Relaxed crystal structures

MgI2O8 (P-1), relaxed in r2SCAN:
{"group": "P-1", "cell": {"a": 5.688, "b": 4.727, "c": 5.467, "alpha": 91.1, "beta": 112.57, "gamma": 86.19}, "sites": [["Mg", "1f", 0.5, 0, 0.5], ["I", "1a", 0, 0, 0], ["I", "1g", 0, 0.5, 0.5], ["O", "2i", 0.8537, 0.2771, 0.1806], ["O", "2i", 0.8521, 0.2384, 0.6754], ["O", "2i", 0.3026, 0.1518, 0.1238], ["O", "2i", 0.3002, 0.3022, 0.6207]]}

ScIO5 (P-1), relaxed in r2SCAN:
{"group": "P-1", "cell": {"a": 7.103, "b": 4.834, "c": 5.496, "alpha": 92.17, "beta": 104.33, "gamma": 66.17}, "sites": [["Sc", "2i", 0.2646, 0.6209, 0.7795], ["I", "2i", 0.2878, 0.1156, 0.2786], ["O", "2i", 0.0436, 0.0724, 0.2627], ["O", "2i", 0.2194, 0.3097, 0.9752], ["O", "2i", 0.2066, 0.4615, 0.4424], ["O", "2i", 0.585, 0.1134, 0.3819], ["O", "2i", 0.4071, 0.7398, 0.1404]]}

MgIO4(IO3) (P1), relaxed in r2SCAN:
{"group": "P1", "cell": {"a": 10.157, "b": 5.748, "c": 5.028, "alpha": 89.67, "beta": 96.33, "gamma": 72.55}, "sites": [["Mg", "1a", 0, 0, 0], ["Mg", "1a", 0.4847, 0.236, 0.6128], ["I", "1a", 0.2048, 0.4001, 1.0542], ["I", "1a", 0.2847, 0.8532, 0.572], ["I", "1a", 0.7456, 0.6767, 0.9671], ["I", "1a", 0.7574, 0.3466, 0.4759], ["O", "1a", 0.124, 0.1994, 0.8651], ["O", "1a", 0.1277, 0.6843, 0.8537], ["O", "1a", 0.1247, 0.9371, 0.3567], ["O", "1a", 0.3648, 0.0532, 0.4097], ["O", "1a", 0.3668, 0.5664, 0.4213], ["O", "1a", 0.3676, 0.3131, 0.9205], ["O", "1a", 0.8602, 0.3372, 0.1715], ["O", "1a", 0.8759, 0.7979, 0.1226], ["O", "1a", 0.879, 0.0851, 0.6446], ["O", "1a", 0.8527, 0.5642, 0.6715], ["O", "1a", 0.6438, 0.4647, 0.7702], ["O", "1a", 0.6154, 0.9394, 0.8265], ["O", "1a", 0.6282, 0.2117, 0.3468], ["O", "1a", 0.6496, 0.6603, 0.2682]]}

MgIO4(IO3) (C2), relaxed in r2SCAN:
{"group": "C2", "cell": {"a": 19.262, "b": 5.845, "c": 5.017, "beta": 100.41}, "sites": [["Mg", "4c", 0.125, 0, 0.1243], ["I", "2a", 0, 0.5369, 0], ["I", "2b", 0, 0.2147, 0.5], ["I", "4c", 0.2154, 0.7001, 0.7038], ["O", "4c", 0.0554, 0.2691, 0.8629], ["O", "4c", 0.065, 0.7294, 0.9208], ["O", "4c", 0.0612, 0.0175, 0.4057], ["O", "4c", 0.0519, 0.4738, 0.3585], ["O", "4c", 0.1899, 0.9614, 0.8523], ["O", "4c", 0.191, 0.7766, 0.3527], ["O", "4c", 0.1917, 0.2622, 0.2634]]}

KIO3 (R3c), relaxed in HSE06:
{"group": "R3c", "cell": {"a": 6.301, "c": 16.104}, "sites": [["K", "6a", 0, 0, 0], ["I", "6a", 0, 0, 0.2431], ["O", "18b", 0.0489, 0.4615, 0.4612]]}

CaI2O8 (P2), relaxed in r2SCAN:
{"group": "P2", "cell": {"a": 5.27, "b": 6.031, "c": 4.959, "beta": 91.28}, "sites": [["Ca", "1c", 0.5, 0.69, 0], ["I", "1a", 0, 0.231, 0], ["I", "1b", 0, 0.9176, 0.5], ["O", "2e", 0.1964, 0.9712, 0.1785], ["O", "2e", 0.1906, 0.167, 0.6829], ["O", "2e", 0.2303, 0.4163, 0.135], ["O", "2e", 0.2309, 0.7276, 0.6274]]}

MgIO4(IO3) (Pmn21), relaxed in r2SCAN:
{"group": "Pmn2_1", "cell": {"a": 5.786, "b": 9.954, "c": 5.095}, "sites": [["Mg", "2a", 0, 0.2427, 0], ["I", "2a", 0, 0.589, 0.1178], ["I", "2a", 0, 0.9387, 0.5439], ["O", "2a", 0, 0.0886, 0.7345], ["O", "2a", 0, 0.4191, 0.2292], ["O", "2a", 0, 0.5931, 0.7738], ["O", "4b", 0.2404, 0.6748, 0.2511], ["O", "4b", 0.2429, 0.8579, 0.7046]]}

MgIO4(IO3) (C2), relaxed in r2SCAN:
{"group": "C2", "cell": {"a": 19.817, "b": 5.771, "c": 4.938, "beta": 100.16}, "sites": [["Mg", "4c", 0.1263, 0, 0.1277], ["I", "2a", 0, 0.5512, 0], ["I", "2b", 0, 0.2167, 0.5], ["I", "4c", 0.212, 0.3267, 0.6916], ["O", "4c", 0.0544, 0.2785, 0.8632], ["O", "4c", 0.0638, 0.7434, 0.9202], ["O", "4c", 0.0594, 0.0176, 0.402], ["O", "4c", 0.0504, 0.4825, 0.36], ["O", "4c", 0.1871, 0.0613, 0.8416], ["O", "4c", 0.185, 0.2558, 0.3347], ["O", "4c", 0.1983, 0.7614, 0.2894]]}
